Relaxed surfaces of NbGaGe7Ti3 (C2)

Miller indices refer to the conventional cell with roughly a = 5.0 Å, b = 8.6 Å, c = 10.1 Å, beta = 119.6°. A slab's termination, or an adsorbate's site, needn't be the most stable one. Unless it was free, the lattice is the bulk crystal's, which may come from another functional.

A (130) slab (4 Ga, 28 Ge, 4 Nb and 12 Ti atoms), relaxed in RPBE with the first 24 atoms held:
48
Lattice="8.842 0 0 -4.4216 9.2625 0 0 0 22.7457" pbc="T T F"
Nb 4.46 0.685 9.837
Ga 7.413 0.682 9.828
Ge 0.77 5.318 9.846
Ge 1.487 0.697 9.881
Ti -2.186 5.323 9.862
Ge 3.698 5.328 9.88
Ge -0.733 3.171 10.438
Ti 2.237 3.2 10.438
Ge 5.209 3.175 10.448
Ge -1.43 7.8 10.446
Ge 1.55 7.812 10.479
Ti 4.479 7.78 10.472
Nb 0.072 1.372 12.276
Ga 3.024 1.37 12.267
Ge 5.94 1.385 12.32
Ge -0.691 6.016 12.319
Ti 2.267 6.011 12.3
Ge 5.224 6.006 12.285
Ge 0.82 3.863 12.886
Ge 3.72 3.858 12.877
Ti 6.69 3.888 12.877
Ge -2.838 8.5 12.917
Ti 0.09 8.468 12.91
Ge 3.023 8.488 12.884
Ge 5.138 4.582 7.253
Ge 5.903 0.076 7.422
Ge -0.762 4.714 7.424
Ga 2.854 0.045 7.463
Nb 4.397 9.2 7.637
Ge 0.63 2.489 7.743
Ti 2.178 4.597 7.653
Ge 2.829 7.12 7.762
Ge -2.964 7.053 8.047
Ge 3.712 2.538 8.062
Ti 6.624 2.537 8.101
Ti 0.047 7.11 8.14
Nb 4.493 2.015 14.623
Ti -2.147 6.675 14.63
Ga 7.478 2.105 14.726
Ge 0.826 6.7 14.725
Ge 1.646 2.019 14.947
Ge 3.901 6.622 14.98
Ti 2.33 4.563 15.111
Ti -4.273 9.136 15.113
Ge 5.313 4.426 15.346
Ge -1.341 9.094 15.317
Ge -0.664 4.596 15.363
Ge 1.71 9.231 15.375

A (130) slab (4 Ga, 28 Ge, 4 Nb and 12 Ti atoms), relaxed in RPBE with the first 24 atoms held:
48
Lattice="8.842 0 0 -4.4216 9.2625 0 0 0 22.7457" pbc="T T F"
Ge 5.138 4.582 6.003
Ga 2.854 0.045 6.213
Ge 5.903 0.076 6.172
Ge -0.762 4.714 6.174
Ti 2.178 4.597 6.403
Nb 4.397 9.2 6.387
Ge 0.63 2.489 6.493
Ge 2.829 7.12 6.512
Ge 3.712 2.538 6.812
Ge -2.964 7.053 6.797
Ti 6.624 2.537 6.851
Ti 0.047 7.11 6.89
Ge 1.487 0.697 8.631
Nb 4.46 0.685 8.587
Ga 7.413 0.682 8.578
Ti -2.186 5.323 8.612
Ge 0.77 5.318 8.596
Ge 3.698 5.328 8.63
Ge -0.733 3.171 9.188
Ti 2.237 3.2 9.188
Ge 5.209 3.175 9.198
Ge -1.43 7.8 9.196
Ge 1.55 7.812 9.229
Ti 4.479 7.78 9.222
Nb 0.041 1.369 11.059
Ga 3.022 1.443 11.074
Ge 5.97 1.371 11.108
Ge -0.636 6.007 11.138
Ti 2.249 6.003 11.123
Ge 5.236 6.069 11.091
Ge 3.801 3.916 11.632
Ti 6.675 3.91 11.634
Ge 0.795 3.825 11.735
Ti 0.078 8.504 11.738
Ge 2.992 8.46 11.737
Ge -2.769 8.571 11.674
Nb 4.5 2.038 13.4
Ti -2.145 6.717 13.402
Ga 7.486 2.133 13.511
Ge 0.824 6.716 13.55
Ge 1.666 2.038 13.77
Ge 3.923 6.641 13.768
Ti 2.359 4.583 13.861
Ti -4.256 9.16 13.871
Ge 5.331 4.444 14.13
Ge -1.34 9.12 14.13
Ge -0.699 4.618 14.157
Ge 1.72 9.26 14.177

A (130) slab with H added as an adsorbate (4 Ga, 28 Ge, 1 H, 4 Nb and 12 Ti atoms), relaxed in RPBE with the first 24 atoms held:
49
Lattice="8.842 0 0 4.4204 9.2625 0 0 0 22.7457" pbc="T T F"
Ge 5.313 4.426 6.15
Ge 8.178 4.596 6.132
Ge 10.552 9.231 6.121
Ge 7.501 9.094 6.179
Ti 2.33 4.563 6.384
Ti 4.569 9.136 6.382
Ge 1.646 2.019 6.549
Ge 3.901 6.622 6.515
Ga 7.478 2.105 6.769
Ge 9.668 6.7 6.77
Nb 4.493 2.015 6.872
Ti 6.695 6.675 6.866
Ge 3.72 3.858 8.619
Ti 6.69 3.888 8.619
Ge 9.662 3.863 8.609
Ge 6.004 8.5 8.578
Ti 8.932 8.468 8.585
Ge 11.865 8.488 8.612
Ga 3.024 1.37 9.229
Ge 5.94 1.385 9.176
Nb 8.914 1.372 9.22
Ge 5.224 6.006 9.211
Ge 8.151 6.016 9.177
Ti 11.109 6.011 9.196
Ge 8.125 3.129 11.094
Ti 2.276 3.186 11.139
Ge 5.195 3.19 11.07
Ge 10.389 7.749 11.08
Ti 4.492 7.776 11.093
Ge 7.372 7.804 11.131
Ge 1.468 0.716 11.618
Ga 7.368 0.652 11.603
Nb 4.479 0.673 11.72
Ge 3.751 5.321 11.739
Ti 6.694 5.296 11.704
Ge 9.557 5.258 11.666
Ti 6.664 2.554 13.389
Ti 8.912 7.14 13.432
Ge 3.742 2.502 13.522
Ge 5.822 6.997 13.487
Ge 9.494 2.48 13.767
Ge 11.707 7.084 13.785
Nb 4.418 9.19 13.821
Ti 2.189 4.578 13.861
Ga 2.799 0.014 14.037
Ge 6.047 0.086 13.97
Ge 8.125 4.724 14.111
Ge 5.16 4.541 14.34
H 8.239 8.117 14.934

A (130) slab with H added as an adsorbate (4 Ga, 28 Ge, 1 H, 4 Nb and 12 Ti atoms), relaxed in RPBE with the first 24 atoms held:
49
Lattice="8.842 0 0 4.4204 9.2625 0 0 0 22.7457" pbc="T T F"
Ge 5.138 4.582 6.003
Ga 2.854 0.045 6.213
Ge 5.903 0.076 6.172
Ge 8.08 4.714 6.174
Ti 11.02 4.597 6.403
Nb 4.397 9.2 6.387
Ge 9.472 2.489 6.493
Ge 11.671 7.12 6.512
Ge 3.712 2.538 6.812
Ge 5.878 7.053 6.797
Ti 6.624 2.537 6.851
Ti 8.889 7.11 6.89
Ge 1.487 0.697 8.631
Nb 4.46 0.685 8.587
Ga 7.413 0.682 8.578
Ge 3.698 5.328 8.63
Ti 6.656 5.323 8.612
Ge 9.612 5.318 8.596
Ti 2.237 3.2 9.188
Ge 5.209 3.175 9.198
Ge 8.109 3.171 9.188
Ti 4.479 7.78 9.222
Ge 7.412 7.8 9.196
Ge 10.392 7.812 9.229
Nb 8.875 1.37 11.037
Ga 3.049 1.437 11.07
Ge 5.959 1.375 11.137
Ge 8.207 6.023 11.134
Ti 11.109 5.996 11.118
Ge 5.245 6.067 11.102
Ge 3.815 3.91 11.623
Ti 6.711 3.908 11.6
Ge 9.641 3.845 11.679
Ge 11.823 8.46 11.736
Ge 6.064 8.58 11.692
Ti 8.918 8.486 11.755
Ti 6.736 6.723 13.395
Ge 1.502 1.99 13.524
Nb 4.4 2.149 13.522
Ga 7.45 2.14 13.533
Ge 9.702 6.689 13.554
Ge 3.928 6.608 13.731
Ti 2.426 4.456 13.918
Ti 4.517 9.138 13.893
Ge 5.497 4.491 14.133
Ge 7.446 9.14 14.141
Ge 6.066 0.025 14.173
Ge 8.209 4.605 14.168
H 3.367 3.046 14.885

A (130) slab with H added as an adsorbate (4 Ga, 28 Ge, 1 H, 4 Nb and 12 Ti atoms), relaxed in RPBE with the first 24 atoms held:
49
Lattice="8.842 0 0 4.4204 9.2625 0 0 0 22.7457" pbc="T T F"
Ge 5.313 4.426 6.15
Ge 8.178 4.596 6.132
Ge 10.552 9.231 6.121
Ge 7.501 9.094 6.179
Ti 2.33 4.563 6.384
Ti 4.569 9.136 6.382
Ge 1.646 2.019 6.549
Ge 3.901 6.622 6.515
Ga 7.478 2.105 6.769
Ge 9.668 6.7 6.77
Nb 4.493 2.015 6.872
Ti 6.695 6.675 6.866
Ge 3.72 3.858 8.619
Ti 6.69 3.888 8.619
Ge 9.662 3.863 8.609
Ge 6.004 8.5 8.578
Ti 8.932 8.468 8.585
Ge 11.865 8.488 8.612
Ga 3.024 1.37 9.229
Ge 5.94 1.385 9.176
Nb 8.914 1.372 9.22
Ge 5.224 6.006 9.211
Ge 8.151 6.016 9.177
Ti 11.109 6.011 9.196
Ge 8.111 3.116 11.098
Ti 2.269 3.191 11.11
Ge 5.182 3.187 11.079
Ge 10.398 7.743 11.094
Ti 4.517 7.757 11.114
Ge 7.383 7.813 11.091
Ga 7.37 0.63 11.629
Ti 6.678 5.304 11.643
Ge 1.493 0.706 11.708
Nb 4.476 0.683 11.689
Ge 9.541 5.25 11.652
Ge 3.728 5.326 11.711
Ti 6.636 2.494 13.395
Ti 8.894 7.079 13.386
Ge 3.644 2.455 13.534
Ge 5.948 7.018 13.503
Ge 9.412 2.518 13.722
Ge 11.661 7.093 13.743
Ti 11.004 4.562 13.843
Nb 4.414 9.179 13.91
Ge 5.923 0.058 14.091
Ge 8.037 4.716 14.13
Ge 5.183 4.565 14.17
Ga 7.354 9.143 14.187
H 1.444 0.373 15.104

A (130) slab with H added as an adsorbate (4 Ga, 28 Ge, 1 H, 4 Nb and 12 Ti atoms), relaxed in RPBE with the first 24 atoms held:
49
Lattice="8.842 0 0 4.4204 9.2625 0 0 0 22.7457" pbc="T T F"
Ge 5.313 4.426 6.15
Ge 8.178 4.596 6.132
Ge 10.552 9.231 6.121
Ge 7.501 9.094 6.179
Ti 2.33 4.563 6.384
Ti 4.569 9.136 6.382
Ge 1.646 2.019 6.549
Ge 3.901 6.622 6.515
Ga 7.478 2.105 6.769
Ge 9.668 6.7 6.77
Nb 4.493 2.015 6.872
Ti 6.695 6.675 6.866
Ge 3.72 3.858 8.619
Ti 6.69 3.888 8.619
Ge 9.662 3.863 8.609
Ge 6.004 8.5 8.578
Ti 8.932 8.468 8.585
Ge 11.865 8.488 8.612
Ga 3.024 1.37 9.229
Ge 5.94 1.385 9.176
Nb 8.914 1.372 9.22
Ge 5.224 6.006 9.211
Ge 8.151 6.016 9.177
Ti 11.109 6.011 9.196
Ge 8.11 3.117 11.11
Ti 2.27 3.198 11.12
Ge 5.202 3.207 11.065
Ge 10.396 7.744 11.099
Ti 4.506 7.764 11.077
Ge 7.39 7.818 11.108
Ge 9.547 5.258 11.648
Ga 7.361 0.615 11.676
Ge 1.494 0.704 11.652
Nb 4.479 0.7 11.685
Ge 3.74 5.339 11.709
Ti 6.68 5.324 11.679
Ti 6.638 2.531 13.406
Ti 8.898 7.094 13.38
Ge 3.726 2.544 13.479
Ge 5.935 7.087 13.518
Ge 9.473 2.512 13.693
Ge 11.677 7.134 13.692
Ti 11.009 4.602 13.851
Nb 13.216 9.214 14.013
Ga 2.897 0.074 14.078
Ge 5.888 0.099 14.132
Ge 8.076 4.718 14.133
Ge 5.203 4.622 14.23
H 4.145 8.225 15.506

A (130) slab with N added as an adsorbate (4 Ga, 28 Ge, 1 N, 4 Nb and 12 Ti atoms), relaxed in RPBE with the first 24 atoms held:
49
Lattice="8.842 0 0 4.4204 9.2625 0 0 0 22.7457" pbc="T T F"
Ge 5.313 4.426 6.15
Ge 8.178 4.596 6.132
Ge 10.552 9.231 6.121
Ge 7.501 9.094 6.179
Ti 2.33 4.563 6.384
Ti 4.569 9.136 6.382
Ge 1.646 2.019 6.549
Ge 3.901 6.622 6.515
Ga 7.478 2.105 6.769
Ge 9.668 6.7 6.77
Nb 4.493 2.015 6.872
Ti 6.695 6.675 6.866
Ge 3.72 3.858 8.619
Ti 6.69 3.888 8.619
Ge 9.662 3.863 8.609
Ge 6.004 8.5 8.578
Ti 8.932 8.468 8.585
Ge 11.865 8.488 8.612
Ga 3.024 1.37 9.229
Ge 5.94 1.385 9.176
Nb 8.914 1.372 9.22
Ge 5.224 6.006 9.211
Ge 8.151 6.016 9.177
Ti 11.109 6.011 9.196
Ge 8.133 3.14 11.105
Ti 2.272 3.193 11.096
Ge 5.219 3.194 11.059
Ti 4.538 7.779 11.133
Ge 7.417 7.798 11.126
Ge 10.407 7.779 11.055
Ge 1.483 0.726 11.62
Ge 9.598 5.282 11.61
Nb 4.486 0.706 11.688
Ga 7.376 0.65 11.651
Ge 3.767 5.297 11.702
Ti 6.687 5.308 11.727
Ti 6.579 2.51 13.401
Ge 3.716 2.542 13.507
Ge 11.767 7.142 13.456
Ge 9.514 2.444 13.625
Ge 5.875 6.997 13.59
Ti 8.996 6.956 13.55
Nb 4.441 9.179 13.875
Ga 2.877 0.016 13.967
Ti 10.884 4.715 14.002
Ge 5.925 0.084 14.126
Ge 7.867 4.552 14.179
Ge 4.974 4.556 14.479
N 9.339 5.576 14.853

A (130) slab with N added as an adsorbate (4 Ga, 28 Ge, 1 N, 4 Nb and 12 Ti atoms), relaxed in RPBE with the first 24 atoms held:
49
Lattice="8.842 0 0 4.4204 9.2625 0 0 0 22.7457" pbc="T T F"
Ge 5.138 4.582 6.003
Ga 2.854 0.045 6.213
Ge 5.903 0.076 6.172
Ge 8.08 4.714 6.174
Ti 11.02 4.597 6.403
Nb 4.397 9.2 6.387
Ge 9.472 2.489 6.493
Ge 11.671 7.12 6.512
Ge 3.712 2.538 6.812
Ge 5.878 7.053 6.797
Ti 6.624 2.537 6.851
Ti 8.889 7.11 6.89
Ge 1.487 0.697 8.631
Nb 4.46 0.685 8.587
Ga 7.413 0.682 8.578
Ge 3.698 5.328 8.63
Ti 6.656 5.323 8.612
Ge 9.612 5.318 8.596
Ti 2.237 3.2 9.188
Ge 5.209 3.175 9.198
Ge 8.109 3.171 9.188
Ti 4.479 7.78 9.222
Ge 7.412 7.8 9.196
Ge 10.392 7.812 9.229
Nb 8.893 1.377 11.035
Ga 3.014 1.41 11.067
Ge 5.956 1.374 11.093
Ge 5.23 6.039 11.075
Ti 11.08 5.995 11.112
Ge 8.174 6.024 11.158
Ge 3.778 3.895 11.641
Ge 9.617 3.839 11.704
Ti 6.682 3.882 11.65
Ge 6.039 8.539 11.658
Ge 11.825 8.483 11.697
Ti 8.93 8.501 11.77
Nb 4.523 2.028 13.385
Ga 7.487 2.099 13.53
Ge 3.808 6.581 13.463
Ge 1.601 2.04 13.59
Ge 9.706 6.741 13.607
Ti 6.608 6.788 13.579
Ti 2.298 4.563 13.887
Ti 4.71 9.007 14.034
Ge 8.174 4.587 14.085
Ge 5.299 4.401 14.171
Ge 7.696 9.219 14.257
Ge 10.656 9.238 14.266
N 6.228 8.167 14.895

A (130) slab with N added as an adsorbate (4 Ga, 28 Ge, 1 N, 4 Nb and 12 Ti atoms), relaxed in RPBE with the first 24 atoms held:
49
Lattice="8.842 0 0 4.4204 9.2625 0 0 0 22.7457" pbc="T T F"
Ge 5.313 4.426 6.15
Ge 8.178 4.596 6.132
Ge 10.552 9.231 6.121
Ge 7.501 9.094 6.179
Ti 2.33 4.563 6.384
Ti 4.569 9.136 6.382
Ge 1.646 2.019 6.549
Ge 3.901 6.622 6.515
Ga 7.478 2.105 6.769
Ge 9.668 6.7 6.77
Nb 4.493 2.015 6.872
Ti 6.695 6.675 6.866
Ge 3.72 3.858 8.619
Ti 6.69 3.888 8.619
Ge 9.662 3.863 8.609
Ge 6.004 8.5 8.578
Ti 8.932 8.468 8.585
Ge 11.865 8.488 8.612
Ga 3.024 1.37 9.229
Ge 5.94 1.385 9.176
Nb 8.914 1.372 9.22
Ge 5.224 6.006 9.211
Ge 8.151 6.016 9.177
Ti 11.109 6.011 9.196
Ge 8.115 3.145 11.087
Ti 2.291 3.199 11.135
Ge 5.216 3.179 11.078
Ti 4.505 7.765 11.082
Ge 7.379 7.811 11.094
Ge 10.407 7.764 11.087
Ge 1.494 0.702 11.618
Ga 7.377 0.655 11.631
Nb 4.466 0.678 11.71
Ge 3.778 5.324 11.741
Ti 6.675 5.335 11.701
Ge 9.573 5.265 11.659
Ti 8.844 7.088 13.355
Ge 3.754 2.509 13.549
Ge 9.575 2.538 13.458
Ti 6.732 2.395 13.583
Ge 5.93 7.103 13.556
Ge 11.697 7.118 13.588
Ti 2.216 4.595 13.892
Nb 8.673 0.086 14.009
Ge 8.089 4.737 14.148
Ga 2.723 0.1 14.179
Ge 10.001 9.195 14.222
Ge 5.195 4.609 14.262
N 7.084 0.972 14.876
